Relaxed surfaces of TiCo3 (Pm-3m)

Miller indices refer to the conventional cell with roughly a = 3.6 Å. A slab's termination, or an adsorbate's site, needn't be the most stable one. Unless it was free, the lattice is the bulk crystal's, which may come from another functional.

A (111) slab (15 Co and 5 Ti atoms, net moment 14.7 μB), relaxed in RPBE:
20
Lattice="5.1451 0 0 2.5726 4.4558 0 0 0 23.102" pbc="T T F"
Ti 0 0 7.365
Co 2.573 0.014 7.4
Co 1.298 2.221 7.4
Co 3.847 2.221 7.4
Co 1.278 0.738 9.434
Co 3.867 0.738 9.434
Co 2.573 2.98 9.434
Ti 5.145 2.971 9.461
Ti 2.573 1.485 11.551
Co 5.145 1.485 11.551
Co 3.859 3.713 11.551
Co 6.431 3.713 11.551
Ti 0 0 13.641
Co 3.867 2.232 13.668
Co 6.424 2.232 13.668
Co 5.145 4.447 13.668
Co 1.298 0.75 15.702
Co 3.847 0.75 15.702
Co 2.573 2.957 15.702
Ti 5.145 2.971 15.737

A (111) slab with N added as an adsorbate (45 Co, 1 N and 15 Ti atoms, net moment 40.9 μB), relaxed in RPBE with the first 36 atoms held:
61
Lattice="7.7177 4.4558 0 0 8.9116 0 0 0 23.102" pbc="T T F"
Ti 0 0 6.115
Co 1.298 2.221 6.15
Co 3.847 2.221 6.15
Co 0 4.47 6.15
Ti 2.573 4.456 6.115
Co 5.145 4.47 6.15
Co 1.274 6.677 6.15
Co 3.871 6.677 6.15
Co 6.419 6.677 6.15
Co 2.573 8.926 6.15
Ti 5.145 8.912 6.115
Co 6.444 11.133 6.15
Co 1.278 0.738 8.184
Ti 0 2.971 8.211
Co 2.573 2.98 8.184
Ti 5.145 2.971 8.211
Co 1.294 5.194 8.184
Co 3.851 5.194 8.184
Co 6.439 5.194 8.184
Co 0 7.435 8.184
Ti 2.573 7.426 8.211
Co 5.145 7.435 8.184
Co 3.867 9.65 8.184
Co 6.424 9.65 8.184
Co 0 1.485 10.301
Ti 2.573 1.485 10.301
Co 1.286 3.713 10.301
Co 3.859 3.713 10.301
Co 6.431 3.713 10.301
Ti 0 5.941 10.301
Co 2.573 5.941 10.301
Ti 5.145 5.941 10.301
Co 1.286 8.169 10.301
Co 3.859 8.169 10.301
Co 6.431 8.169 10.301
Co 5.145 10.397 10.301
Ti 0 0 12.393
Co 1.286 2.232 12.423
Co 3.858 2.232 12.423
Co 0.003 4.454 12.424
Ti 2.572 4.456 12.408
Co 5.141 4.454 12.424
Co 1.29 6.681 12.424
Co 3.855 6.682 12.424
Co 6.448 6.693 12.398
Co 2.572 8.892 12.398
Ti 5.145 8.912 12.393
Co 6.414 11.149 12.398
Co 1.29 0.753 14.435
Co 6.42 5.197 14.435
Co 0.006 7.417 14.435
Co 5.138 7.417 14.435
Ti 7.662 7.394 14.446
Ti 2.572 7.491 14.446
Co 3.854 9.664 14.435
Co 6.442 9.653 14.435
Ti 5.2 11.85 14.446
Co 2.572 2.902 14.504
Co 1.226 5.233 14.506
Co 3.918 5.233 14.504
N 2.572 4.456 15.333
